Relaxed structures: I41/amd Sn(100) on Pn-3m Cu2O(110)

4 cells of Sn(100) on 3 of Cu2O(110), with [010] along [1-10]; the film is strained by +2.7% and −0.2% in the plane and −1.5% along its normal. The learned potential PET-MAD placed the film on the substrate, for up to three pairs of terminations. DFT then relaxed up to 6 Å on each side of the interface, with the rest of the substrate held and the rest of the film rigid, and the same atoms of each slab alone.

The interface (Cu96O48Sn32), relaxed in r2SCAN+rVV10:
176
Lattice="0 5.996 0 -12.7194 0 0 0 0 46.08" pbc="T T F"
Cu -10.902 3.002 6.607
Cu -6.662 3.002 6.607
Cu -2.422 3.002 6.607
O -10.474 0.005 7.289
O -6.235 0.005 7.289
O -1.995 0.005 7.289
O -12.67 3.002 7.26
O -8.43 3.002 7.26
O -4.191 3.002 7.26
Cu -9.356 1.411 7.418
Cu -5.117 1.411 7.418
Cu -0.877 1.411 7.418
Cu -9.355 4.595 7.422
Cu -5.115 4.595 7.422
Cu -0.875 4.595 7.422
Cu -11.576 0.005 8.736
Cu -7.337 0.005 8.736
Cu -3.097 0.005 8.736
Cu -11.796 2.997 8.922
Cu -7.556 2.997 8.922
Cu -3.316 2.997 8.922
O -12.669 0.005 10.236
O -8.429 0.005 10.236
O -4.189 0.005 10.236
Cu -9.479 1.518 10.279
Cu -5.24 1.518 10.279
Cu -1 1.518 10.279
O -10.566 3.004 10.302
O -6.327 3.004 10.302
O -2.087 3.004 10.302
Cu -9.476 4.486 10.273
Cu -5.236 4.486 10.273
Cu -0.996 4.486 10.273
Cu -11.659 0 11.758
Cu -7.42 0 11.758
Cu -3.18 0 11.758
Cu -11.659 2.998 11.758
Cu -7.42 2.998 11.758
Cu -3.18 2.998 11.758
O -10.6 0 13.257
O -6.36 0 13.257
O -2.12 0 13.257
Cu -9.54 1.499 13.257
Cu -5.3 1.499 13.257
Cu -1.06 1.499 13.257
O -8.48 2.998 13.257
O -4.24 2.998 13.257
O 0 2.998 13.257
Cu -9.54 4.497 13.257
Cu -5.3 4.497 13.257
Cu -1.06 4.497 13.257
Cu -11.659 0 14.756
Cu -7.42 0 14.756
Cu -3.18 0 14.756
Cu -11.659 2.998 14.756
Cu -7.42 2.998 14.756
Cu -3.18 2.998 14.756
O -8.48 0 16.255
O -4.24 0 16.255
O 0 0 16.255
Cu -9.54 1.499 16.255
Cu -5.3 1.499 16.255
Cu -1.06 1.499 16.255
O -10.6 2.998 16.255
O -6.36 2.998 16.255
O -2.12 2.998 16.255
Cu -9.54 4.497 16.255
Cu -5.3 4.497 16.255
Cu -1.06 4.497 16.255
Cu -11.659 0 17.754
Cu -7.42 0 17.754
Cu -3.18 0 17.754
Cu -11.659 2.998 17.754
Cu -7.42 2.998 17.754
Cu -3.18 2.998 17.754
O -10.6 0 19.253
O -6.36 0 19.253
O -2.12 0 19.253
Cu -9.54 1.499 19.253
Cu -5.3 1.499 19.253
Cu -1.06 1.499 19.253
O -8.48 2.998 19.253
O -4.24 2.998 19.253
O 0 2.998 19.253
Cu -9.54 4.497 19.253
Cu -5.3 4.497 19.253
Cu -1.06 4.497 19.253
Cu -11.659 0 20.752
Cu -7.42 0 20.752
Cu -3.18 0 20.752
Cu -11.659 2.998 20.752
Cu -7.42 2.998 20.752
Cu -3.18 2.998 20.752
O -8.48 0 22.25
O -4.24 0 22.25
O 0 0 22.25
Cu -9.54 1.499 22.25
Cu -5.3 1.499 22.25
Cu -1.06 1.499 22.25
O -10.6 2.998 22.25
O -6.36 2.998 22.25
O -2.12 2.998 22.25
Cu -9.54 4.497 22.25
Cu -5.3 4.497 22.25
Cu -1.06 4.497 22.25
Cu -11.659 0 23.749
Cu -7.42 0 23.749
Cu -3.18 0 23.749
Cu -11.659 2.998 23.749
Cu -7.42 2.998 23.749
Cu -3.18 2.998 23.749
O -10.546 0.034 25.202
Cu -9.504 1.541 25.238
Cu -5.296 1.468 25.226
Cu -1.036 1.499 25.221
O -4.25 2.975 25.23
Cu -9.495 4.526 25.243
Cu -5.306 4.474 25.236
Cu -1.034 4.482 25.209
O -6.363 5.972 25.245
O -2.083 5.989 25.204
O -12.688 2.989 25.265
O -8.437 3.03 25.276
Cu -11.74 5.983 26.592
Cu -3.229 5.964 26.639
Cu -7.514 0.046 26.681
Cu -7.406 2.977 26.802
Cu -3.254 2.969 26.773
Cu -11.68 3.051 26.806
O -0.218 5.952 27.967
O -8.613 0.104 28.14
Cu -5.382 1.424 28.148
Cu -1.262 1.484 28.083
Cu -5.346 4.407 28.132
Cu -1.293 4.456 28.109
O -4.279 5.93 28.126
Cu -9.702 1.599 28.208
Cu -9.7 4.61 28.167
O -6.406 2.928 28.306
O -2.306 2.959 28.309
O -10.724 3.11 28.342
Cu -7.066 5.766 29.34
Cu -11.664 0.257 29.371
Cu -2.929 0.079 29.595
Sn -1.003 1.418 30.939
Sn -11.285 4.265 30.966
Sn -4.987 4.796 30.974
Sn -10.382 1.498 31.133
Sn -7.301 1.666 31.068
Sn -4.212 1.857 31.11
Sn -1.674 4.313 31.076
Sn -8.198 4.441 31.232
Sn -12.626 1.497 33.81
Sn -12.428 4.502 33.828
Sn -6.083 4.517 33.812
Sn -6.249 1.512 33.9
Sn -3.061 1.529 33.883
Sn -2.895 4.525 33.89
Sn -9.414 1.487 33.968
Sn -9.296 4.5 34.004
Sn -10.808 1.505 36.735
Sn -7.628 1.505 36.735
Sn -4.448 1.505 36.735
Sn -1.268 1.505 36.735
Sn -11.048 4.504 36.737
Sn -7.868 4.504 36.737
Sn -4.688 4.504 36.737
Sn -1.509 4.504 36.737
Sn -12.519 1.516 39.443
Sn -9.34 1.516 39.443
Sn -6.16 1.516 39.443
Sn -2.98 1.516 39.443
Sn -12.534 4.514 39.445
Sn -9.354 4.514 39.445
Sn -6.174 4.514 39.445
Sn -2.994 4.514 39.445

The strained slab of I41/amd Sn(100) alone (Sn32), relaxed in r2SCAN+rVV10:
32
Lattice="0 5.996 0 -12.7194 0 0 0 0 21.6" pbc="T T F"
Sn -10.917 1.515 6.627
Sn -7.735 1.517 6.626
Sn -4.558 1.518 6.626
Sn -1.378 1.516 6.63
Sn -10.916 4.514 6.627
Sn -7.738 4.513 6.626
Sn -4.556 4.514 6.631
Sn -1.377 4.517 6.627
Sn -12.552 1.504 9.332
Sn -9.373 1.503 9.33
Sn -6.191 1.504 9.33
Sn -3.014 1.505 9.33
Sn -12.455 4.503 9.33
Sn -9.274 4.502 9.331
Sn -6.095 4.502 9.33
Sn -2.913 4.503 9.332
Sn -10.787 1.502 12.264
Sn -7.607 1.502 12.264
Sn -4.427 1.502 12.264
Sn -1.247 1.502 12.264
Sn -11.027 4.501 12.266
Sn -7.847 4.501 12.266
Sn -4.667 4.501 12.266
Sn -1.488 4.501 12.266
Sn -12.498 1.513 14.973
Sn -9.319 1.513 14.973
Sn -6.139 1.513 14.973
Sn -2.959 1.513 14.973
Sn -12.513 4.511 14.974
Sn -9.333 4.511 14.974
Sn -6.153 4.511 14.974
Sn -2.973 4.511 14.974
